Relaxed structures: LaIrPtSi2

Films of LaIrPtSi2 with (100) faces were cut to different thicknesses. Each has the bulk's composition, and bare surfaces. Indices refer to the conventional cell of the ordered crystal (P4/nmm). The in-plane lattice was held at the bulk's, and all atoms relaxed.

The (100) surface of LaIrPtSi2 (P4/nmm), 4.2 Å film, relaxed in r2SCAN (VASP):
10
Lattice="4.2207 0 0 0 10.0289 0 0 0 15.0974" pbc="T T F"
Si 2.11 8.915 6.367
La 2.11 2.288 6.511
Si 0 5.107 6.52
Ir 0 9.923 6.618
Pt 2.11 6.414 6.654
Pt 0 3.615 8.443
Ir 2.11 0.106 8.479
Si 2.11 4.922 8.577
La 0 7.741 8.586
Si 0 1.114 8.73

The (100) surface of LaIrPtSi2 (P4/nmm), 4.2 Å film, relaxed in PBEsol (VASP):
10
Lattice="4.195 0 0 0 9.9489 0 0 0 15.0974" pbc="T T F"
Si 2.098 8.832 6.348
La 2.098 2.26 6.548
Si 0 5.056 6.511
Pt 2.098 6.351 6.638
Ir 0 9.865 6.62
Ir 2.098 0.084 8.478
Pt 0 3.598 8.46
La 0 7.689 8.55
Si 2.098 4.893 8.586
Si 0 1.117 8.75

The (100) surface of LaIrPtSi2 (P4/nmm), 6.3 Å film, relaxed in r2SCAN (VASP):
15
Lattice="4.2207 0 0 0 10.0289 0 0 0 17.1948" pbc="T T F"
Si 2.11 8.989 6.34
La 2.11 2.303 6.381
Si 0 5.044 6.502
Pt 2.11 6.267 6.63
Ir 0 10.002 6.656
Ir 2.11 0.104 8.597
Si 0 1.276 8.597
Pt 0 3.696 8.597
Si 2.11 4.884 8.597
La 0 7.611 8.597
Ir 0 10.002 10.538
Pt 2.11 6.267 10.565
Si 0 5.044 10.693
La 2.11 2.303 10.814
Si 2.11 8.989 10.855

The (100) surface of LaIrPtSi2 (P4/nmm), 6.3 Å film, relaxed in PBEsol (VASP):
15
Lattice="4.195 0 0 0 9.9489 0 0 0 17.1948" pbc="T T F"
La 2.098 2.299 6.428
Si 2.098 8.858 6.372
Si 0 5.005 6.488
Pt 2.098 6.246 6.614
Ir 0 9.914 6.668
Ir 2.098 0.092 8.597
Si 0 1.285 8.597
Pt 0 3.688 8.597
Si 2.098 4.873 8.597
La 0 7.538 8.597
Ir 0 9.914 10.527
Pt 2.098 6.246 10.581
Si 0 5.005 10.707
La 2.098 2.299 10.766
Si 2.098 8.858 10.823

The (100) surface of LaIrPtSi2 (P4/nmm), 8.4 Å film, relaxed in r2SCAN (VASP):
20
Lattice="4.2207 0 0 0 10.0289 0 0 0 19.2922" pbc="T T F"
La 2.11 2.395 6.427
Si 0 4.907 6.401
Si 2.11 9.024 6.362
Pt 2.11 6.194 6.485
Ir 0 10.019 6.721
La 0 7.515 8.403
Si 2.11 4.972 8.546
Ir 2.11 0.076 8.643
Pt 0 3.749 8.635
Si 0 1.285 8.679
Si 2.11 8.744 10.613
Ir 0 9.953 10.649
Si 0 5.057 10.746
Pt 2.11 6.28 10.657
La 2.11 2.514 10.89
Ir 2.11 0.009 12.572
Pt 0 3.835 12.807
Si 0 1.005 12.93
Si 2.11 5.122 12.891
La 0 7.634 12.865

The (100) surface of LaIrPtSi2 (P4/nmm), 8.4 Å film, relaxed in PBEsol (VASP):
20
Lattice="4.195 0 0 0 9.9489 0 0 0 19.2922" pbc="T T F"
Si 0 4.896 6.403
Si 2.098 8.874 6.408
La 2.098 2.378 6.484
Pt 2.098 6.215 6.492
Ir 0 9.921 6.738
La 0 7.445 8.444
Si 2.098 4.949 8.541
Ir 2.098 0.066 8.649
Pt 0 3.734 8.624
Si 0 1.294 8.68
Si 2.098 8.655 10.613
Ir 0 9.882 10.643
Pt 2.098 6.215 10.668
La 2.098 2.504 10.848
Si 0 5 10.752
Ir 2.098 0.027 12.554
Pt 0 3.734 12.8
La 0 7.571 12.808
Si 0 1.075 12.884
Si 2.098 5.053 12.889
